Relaxed structures from a DFT study of interstitial Se inside the layer in free-standing monolayer 2H-MoSe2

They can include metastable forms and reference structures, such as a clean host or a free molecule. Learned potentials proposed many of the starting structures, and made any amorphous part.

A slab (Mo36Se73), relaxed in rev-vdW-DF2:
109
Lattice="19.8217 0 0 -9.9108 17.1661 0 0 0 19" pbc="T T F"
Se -7.853 15.978 7.427
Se -1.66 5.002 7.738
Se 4.749 16.103 7.738
Se 6.618 1.911 7.822
Se 9.919 1.91 7.825
Se 13.237 1.896 7.83
Se 0.002 2.144 7.813
Se 4.957 4.763 7.834
Se 8.267 4.767 7.824
Se 11.574 4.762 7.828
Se 14.888 4.755 7.83
Se 1.664 4.871 7.804
Se 6.618 7.623 7.824
Se 9.916 7.623 7.824
Se 13.216 7.621 7.825
Se -3.316 7.69 7.817
Se 0.017 7.712 7.814
Se 3.318 7.653 7.818
Se -4.937 10.48 7.812
Se -1.646 10.505 7.814
Se 1.642 10.496 7.81
Se 4.942 10.466 7.818
Se 8.265 10.492 7.834
Se 11.565 10.48 7.822
Se -6.522 13.28 7.83
Se -3.257 13.325 7.805
Se -0.01 13.339 7.814
Se 3.241 13.296 7.814
Se 6.525 13.289 7.804
Se 8.055 16.092 7.813
Se -4.851 16.174 7.829
Se -1.634 16.202 7.811
Se 1.594 16.194 7.817
Se 16.639 1.837 7.911
Se 3.283 1.877 7.861
Se 9.927 13.384 7.862
Mo 6.667 0 9.498
Mo 18.513 0.756 9.497
Mo 4.967 2.845 9.498
Mo 14.897 2.843 9.497
Mo 8.27 2.862 9.497
Mo 11.579 2.851 9.497
Mo 1.687 3.015 9.497
Mo -1.606 3.274 9.497
Mo 6.616 5.719 9.497
Mo 9.919 5.717 9.497
Mo 13.232 5.713 9.497
Mo -3.306 5.803 9.497
Mo -0.001 5.836 9.497
Mo 3.31 5.764 9.497
Mo -4.959 8.6 9.497
Mo -1.649 8.623 9.497
Mo 1.667 8.619 9.497
Mo 4.964 8.578 9.497
Mo 8.266 8.577 9.498
Mo 11.567 8.573 9.498
Mo -6.577 11.393 9.498
Mo -3.289 11.439 9.498
Mo -0.002 11.445 9.497
Mo 3.28 11.413 9.497
Mo 6.574 11.417 9.498
Mo 9.931 11.442 9.498
Mo 4.856 14.249 9.497
Mo 8.144 14.197 9.498
Mo -8.115 14.31 9.499
Mo -4.872 14.257 9.498
Mo -1.64 14.295 9.497
Mo 1.618 14.283 9.497
Se -9.042 16.664 9.499
Mo 6.273 16.919 9.497
Mo -6.539 17.039 9.499
Mo 3.232 17.128 9.497
Mo -0.016 17.161 9.497
Se 16.639 1.838 11.082
Se 3.283 1.878 11.135
Se 9.926 13.384 11.135
Se 6.618 1.911 11.173
Se 9.92 1.91 11.169
Se 13.237 1.896 11.163
Se 0.002 2.144 11.181
Se 4.957 4.763 11.161
Se 8.267 4.767 11.17
Se 11.574 4.762 11.166
Se 14.888 4.754 11.163
Se 1.664 4.871 11.191
Se 6.618 7.623 11.171
Se 9.916 7.623 11.171
Se 13.217 7.62 11.169
Se -3.316 7.689 11.178
Se 0.017 7.712 11.18
Se 3.317 7.653 11.176
Se -4.937 10.48 11.184
Se -1.646 10.505 11.18
Se 1.642 10.496 11.184
Se 4.942 10.466 11.176
Se 8.264 10.492 11.161
Se 11.565 10.479 11.173
Se -6.521 13.279 11.167
Se -3.257 13.324 11.191
Se -0.009 13.339 11.18
Se 3.241 13.296 11.18
Se 6.524 13.289 11.191
Se 8.055 16.093 11.181
Se -4.85 16.174 11.167
Se -1.633 16.202 11.184
Se 1.594 16.194 11.178
Se -1.66 5.002 11.255
Se 4.749 16.103 11.255
Se -7.85 15.977 11.573

A slab (Mo36Se73, charge -1, net moment 1 μB), relaxed in rev-vdW-DF2:
109
Lattice="19.8217 0 0 -9.9108 17.1661 0 0 0 19" pbc="T T F"
Se -7.846 15.974 7.425
Se -1.657 5 7.741
Se 4.753 16.101 7.741
Se 6.613 1.915 7.823
Se 9.921 1.91 7.829
Se 13.244 1.889 7.836
Se 0.023 2.149 7.832
Se 4.948 4.768 7.838
Se 8.263 4.768 7.83
Se 11.577 4.76 7.831
Se 14.898 4.751 7.837
Se 1.668 4.901 7.776
Se 6.612 7.626 7.828
Se 9.913 7.625 7.83
Se 13.217 7.618 7.829
Se -3.314 7.691 7.815
Se 0.013 7.713 7.821
Se 3.311 7.663 7.819
Se -4.937 10.477 7.814
Se -1.648 10.507 7.815
Se 1.635 10.5 7.81
Se 4.93 10.467 7.819
Se 8.255 10.496 7.837
Se 11.559 10.481 7.823
Se -6.515 13.273 7.827
Se -3.255 13.323 7.806
Se -0.012 13.34 7.816
Se 3.237 13.298 7.821
Se 6.501 13.272 7.777
Se 8.063 16.071 7.832
Se -4.842 16.171 7.827
Se -1.631 16.203 7.814
Se 1.593 16.191 7.816
Se 16.655 1.828 7.914
Se 3.275 1.87 7.878
Se 9.93 13.393 7.877
Mo 6.67 0.001 9.499
Mo 18.53 0.746 9.499
Mo 4.965 2.85 9.5
Mo 11.583 2.849 9.499
Mo 14.91 2.835 9.499
Mo 8.268 2.861 9.5
Mo 1.698 3.089 9.499
Mo -1.605 3.272 9.499
Mo 6.61 5.722 9.5
Mo 9.921 5.716 9.5
Mo 13.235 5.71 9.499
Mo -3.295 5.813 9.499
Mo 0.009 5.832 9.499
Mo 3.294 5.78 9.5
Mo -4.956 8.597 9.499
Mo -1.655 8.628 9.499
Mo 1.663 8.628 9.5
Mo 4.955 8.583 9.5
Mo 8.26 8.58 9.5
Mo 11.568 8.574 9.499
Mo -6.577 11.389 9.499
Mo -3.288 11.439 9.499
Mo -0.005 11.447 9.5
Mo 3.27 11.411 9.5
Mo 6.553 11.423 9.5
Mo 9.925 11.44 9.499
Mo 4.864 14.242 9.499
Mo 8.087 14.151 9.499
Mo -8.095 14.308 9.498
Mo -4.867 14.254 9.499
Mo -1.64 14.294 9.499
Mo 1.611 14.285 9.5
Se -9.035 16.661 9.502
Mo 6.276 16.918 9.499
Mo -6.528 17.021 9.498
Mo 3.23 17.114 9.499
Mo -0.013 17.16 9.499
Se 16.655 1.828 11.083
Se 3.274 1.869 11.12
Se 9.93 13.394 11.12
Se 6.612 1.914 11.176
Se 9.922 1.91 11.17
Se 13.245 1.889 11.162
Se 0.022 2.149 11.166
Se 4.947 4.768 11.162
Se 8.263 4.768 11.17
Se 11.578 4.76 11.167
Se 14.898 4.751 11.161
Se 1.667 4.9 11.223
Se 6.612 7.626 11.172
Se 9.913 7.626 11.169
Se 13.218 7.618 11.169
Se -3.315 7.691 11.183
Se 0.013 7.713 11.178
Se 3.311 7.663 11.181
Se -4.937 10.477 11.184
Se -1.648 10.507 11.183
Se 1.635 10.5 11.19
Se 4.931 10.467 11.181
Se 8.255 10.497 11.162
Se 11.56 10.482 11.175
Se -6.516 13.273 11.17
Se -3.256 13.323 11.193
Se -0.012 13.34 11.183
Se 3.238 13.298 11.179
Se 6.501 13.273 11.221
Se 8.062 16.072 11.166
Se -4.842 16.171 11.17
Se -1.632 16.203 11.184
Se 1.593 16.191 11.183
Se -1.658 5 11.257
Se 4.753 16.101 11.257
Se -7.843 15.972 11.575

A slab (Mo36Se73, charge -2, net moment 2 μB), relaxed in rev-vdW-DF2:
109
Lattice="19.8217 0 0 -9.9108 17.1661 0 0 0 19" pbc="T T F"
Se 16.271 2.683 7.431
Se 8.809 15.61 7.428
Se 0.179 2.012 7.718
Se -1.632 5.042 7.805
Se -8.011 16.093 7.804
Se 17.546 0.592 7.867
Se 3.408 1.909 7.931
Se 1.705 4.858 7.931
Se 13.135 1.864 8.041
Se 14.756 4.961 7.983
Se -3.329 7.737 8.029
Se 0.015 7.728 8.013
Se 10.023 13.159 7.982
Se -6.526 13.275 8.029
Se 6.53 13.304 8.04
Se 4.822 16.136 8.035
Se -4.862 16.176 8.013
Se 6.649 1.905 8.066
Se 9.894 1.902 8.097
Se 4.99 4.789 8.055
Se 8.268 4.776 8.112
Se 11.537 4.787 8.109
Se 6.618 7.634 8.112
Se 9.912 7.63 8.141
Se 3.323 7.666 8.065
Se 13.188 7.679 8.102
Se 11.592 10.442 8.102
Se -4.945 10.496 8.097
Se -1.65 10.526 8.078
Se 1.641 10.507 8.082
Se 4.942 10.479 8.097
Se 8.263 10.459 8.109
Se -3.272 13.335 8.078
Se -0.011 13.345 8.103
Se 3.252 13.319 8.1
Se -1.642 16.195 8.082
Se 1.598 16.185 8.1
Mo -1.708 3.054 9.287
Mo -9.771 17.02 9.286
Mo 1.704 2.891 9.513
Mo 8.336 14.206 9.55
Mo 14.819 2.977 9.551
Mo -3.295 5.785 9.617
Mo 0.005 5.764 9.601
Mo -8.2 14.281 9.616
Mo -6.568 17.149 9.601
Mo 4.963 2.855 9.696
Mo 3.302 5.732 9.696
Mo -1.651 8.607 9.721
Mo 1.65 8.595 9.736
Mo -4.934 14.294 9.721
Mo -3.294 17.159 9.736
Mo 8.256 2.861 9.772
Mo 11.55 2.858 9.751
Mo 6.604 5.72 9.77
Mo 9.904 5.72 9.8
Mo 13.186 5.788 9.772
Mo -4.961 8.604 9.768
Mo 4.954 8.581 9.772
Mo 8.254 8.578 9.8
Mo 11.571 8.588 9.81
Mo -6.592 11.429 9.768
Mo -3.297 11.448 9.77
Mo -0.008 11.44 9.772
Mo 3.28 11.418 9.772
Mo 6.598 11.435 9.751
Mo 9.954 11.386 9.772
Mo -1.659 14.301 9.772
Mo 1.618 14.286 9.787
Mo 4.884 14.29 9.764
Mo 6.313 16.999 9.813
Mo 3.254 17.112 9.764
Mo -0.034 17.158 9.772
Se -0.118 1.839 10.929
Se 16.551 1.962 11.061
Se 8.322 16.215 11.059
Se -1.644 4.705 11.198
Se -8.311 16.251 11.197
Se 3.229 1.897 11.277
Se 13.285 1.933 11.347
Se 1.605 4.709 11.277
Se 14.901 4.774 11.324
Se 6.665 13.4 11.346
Se 9.933 13.379 11.324
Se 6.574 1.902 11.409
Se 9.915 1.907 11.441
Se 4.915 4.745 11.39
Se 11.575 4.754 11.446
Se -3.28 7.602 11.383
Se -0.009 7.585 11.361
Se 3.282 7.603 11.409
Se -4.942 10.498 11.45
Se -1.654 10.472 11.435
Se 1.637 10.465 11.442
Se 4.957 10.495 11.44
Se 8.252 10.509 11.446
Se 3.278 13.314 11.449
Se -6.619 13.385 11.382
Se -3.321 13.358 11.435
Se -4.999 16.227 11.361
Se -1.682 16.212 11.442
Se 1.606 16.209 11.45
Se 8.241 4.759 11.456
Se 6.59 7.619 11.456
Se 9.907 7.627 11.477
Se 13.232 7.644 11.475
Se 11.584 10.499 11.474
Se -0.023 13.338 11.457
Se 4.794 16.119 11.572
